Relaxed surfaces of OsCoP (Pnma)

Miller indices refer to the conventional cell with roughly a = 5.8 Å, b = 3.6 Å, c = 6.8 Å. A slab's termination, or an adsorbate's site, needn't be the most stable one. Unless it was free, the lattice is the bulk crystal's, which may come from another functional.

A (210) slab (16 Co, 16 Os and 16 P atoms, net moment 24 μB), relaxed in r2SCAN:
48
Lattice="6.6176 0 0 0 9.3981 0 0 0 22.3956" pbc="T T F"
P 0.853 0.199 7.233
P 2.456 4.898 7.233
Os 2.101 2.362 7.581
Os 1.208 7.061 7.581
Co 0.354 4.426 7.796
Co 2.955 9.125 7.796
Co 6.154 2.014 7.893
Co 3.772 6.713 7.893
P 4.119 1.536 8.26
Os 4.357 4 8.314
P 5.808 6.235 8.26
Os 5.569 8.7 8.314
P 0.799 3.127 9.433
P 2.51 7.826 9.433
Os 1.174 0.639 9.638
Os 2.135 5.338 9.638
Co 3.8 0.309 10.123
Co 2.844 2.678 10.063
Co 6.127 5.008 10.123
Co 0.464 7.377 10.063
Os 5.551 2.322 10.527
Os 4.375 7.021 10.527
P 4.079 4.545 10.61
P 5.847 9.244 10.61
P 2.538 1.41 11.786
P 0.771 6.109 11.786
Os 1.066 3.633 11.869
Os 2.243 8.332 11.869
Co 0.491 0.947 12.273
Co 3.773 3.277 12.332
Co 2.818 5.646 12.273
Co 6.153 7.976 12.332
Os 4.483 0.617 12.757
Os 5.444 5.316 12.757
P 5.818 2.828 12.962
P 4.108 7.528 12.962
Os 2.26 1.955 14.082
P 2.499 4.42 14.135
Os 1.049 6.654 14.082
P 0.81 9.119 14.135
Co 0.464 3.941 14.503
Co 2.845 8.64 14.503
Co 6.263 1.53 14.6
Co 3.663 6.229 14.6
Os 4.517 3.594 14.814
Os 5.41 8.293 14.814
P 4.162 1.057 15.163
P 5.765 5.757 15.163

A (210) slab with H2O added as an adsorbate (16 Co, 2 H, 1 O, 16 Os and 16 P atoms, net moment 23.7 μB), relaxed in r2SCAN with the first 24 atoms held:
51
Lattice="6.6176 0 0 0 9.3981 0 0 0 22.3956" pbc="T T F"
P 0.853 0.199 5.983
P 2.456 4.898 5.983
Os 2.101 2.362 6.331
Os 1.208 7.061 6.331
Co 0.354 4.426 6.546
Co 2.955 9.125 6.546
Co 6.154 2.014 6.643
Co 3.772 6.713 6.643
P 4.119 1.536 7.01
P 5.808 6.235 7.01
Os 4.357 4 7.064
Os 5.569 8.7 7.064
P 0.799 3.127 8.183
P 2.51 7.826 8.183
Os 1.174 0.639 8.388
Os 2.135 5.338 8.388
Co 2.844 2.678 8.813
Co 0.464 7.377 8.813
Co 3.8 0.309 8.873
Co 6.127 5.008 8.873
Os 5.551 2.322 9.277
Os 4.375 7.021 9.277
P 4.079 4.545 9.36
P 5.847 9.244 9.36
P 2.539 1.419 10.541
P 0.774 6.107 10.528
Os 1.053 3.627 10.63
Os 2.232 8.342 10.603
Co 0.492 0.951 11.039
Co 2.823 5.651 11.004
Co 3.777 3.286 11.112
Co 6.157 7.975 11.078
Os 4.49 0.625 11.499
Os 5.446 5.319 11.512
P 5.815 2.824 11.747
P 4.108 7.542 11.68
Os 1.068 6.655 12.819
Os 2.274 1.943 12.854
P 2.504 4.43 12.851
P 0.811 9.123 12.89
Co 2.846 8.624 13.224
Co 0.484 3.949 13.271
Co 3.67 6.251 13.308
Co 6.252 1.528 13.392
Os 4.53 3.679 13.607
Os 5.411 8.276 13.56
P 4.158 0.987 13.898
P 5.781 5.806 13.895
H 3.33 2.791 15.815
O 3.931 3.552 15.801
H 3.372 4.324 15.961

A (210) slab with NH3 added as an adsorbate (16 Co, 3 H, 1 N, 16 Os and 16 P atoms, net moment 23.5 μB), relaxed in r2SCAN with the first 24 atoms held:
52
Lattice="6.6176 0 0 0 9.3981 0 0 0 22.3956" pbc="T T F"
P 0.853 0.199 5.983
P 2.456 4.898 5.983
Os 2.101 2.362 6.331
Os 1.208 7.061 6.331
Co 0.354 4.426 6.546
Co 2.955 9.125 6.546
Co 6.154 2.014 6.643
Co 3.772 6.713 6.643
P 4.119 1.536 7.01
P 5.808 6.235 7.01
Os 4.357 4 7.064
Os 5.569 8.7 7.064
P 0.799 3.127 8.183
P 2.51 7.826 8.183
Os 1.174 0.639 8.388
Os 2.135 5.338 8.388
Co 2.844 2.678 8.813
Co 0.464 7.377 8.813
Co 3.8 0.309 8.873
Co 6.127 5.008 8.873
Os 5.551 2.322 9.277
Os 4.375 7.021 9.277
P 4.079 4.545 9.36
P 5.847 9.244 9.36
P 2.537 1.422 10.542
P 0.776 6.108 10.528
Os 1.058 3.629 10.626
Os 2.231 8.343 10.602
Co 0.49 0.952 11.039
Co 2.825 5.65 11.006
Co 3.775 3.289 11.118
Co 6.156 7.976 11.08
Os 4.486 0.626 11.499
Os 5.452 5.317 11.514
P 5.813 2.825 11.735
P 4.107 7.542 11.678
Os 1.068 6.655 12.818
Os 2.268 1.946 12.852
P 2.501 4.433 12.863
P 0.807 9.128 12.89
Co 2.843 8.625 13.222
Co 0.471 3.951 13.259
Co 3.669 6.256 13.308
Co 6.245 1.532 13.386
Os 4.52 3.685 13.635
Os 5.409 8.281 13.564
P 4.15 0.989 13.89
P 5.779 5.818 13.893
N 4.03 3.569 15.764
H 3.171 3.035 15.862
H 3.886 4.492 16.157
H 4.755 3.1 16.294
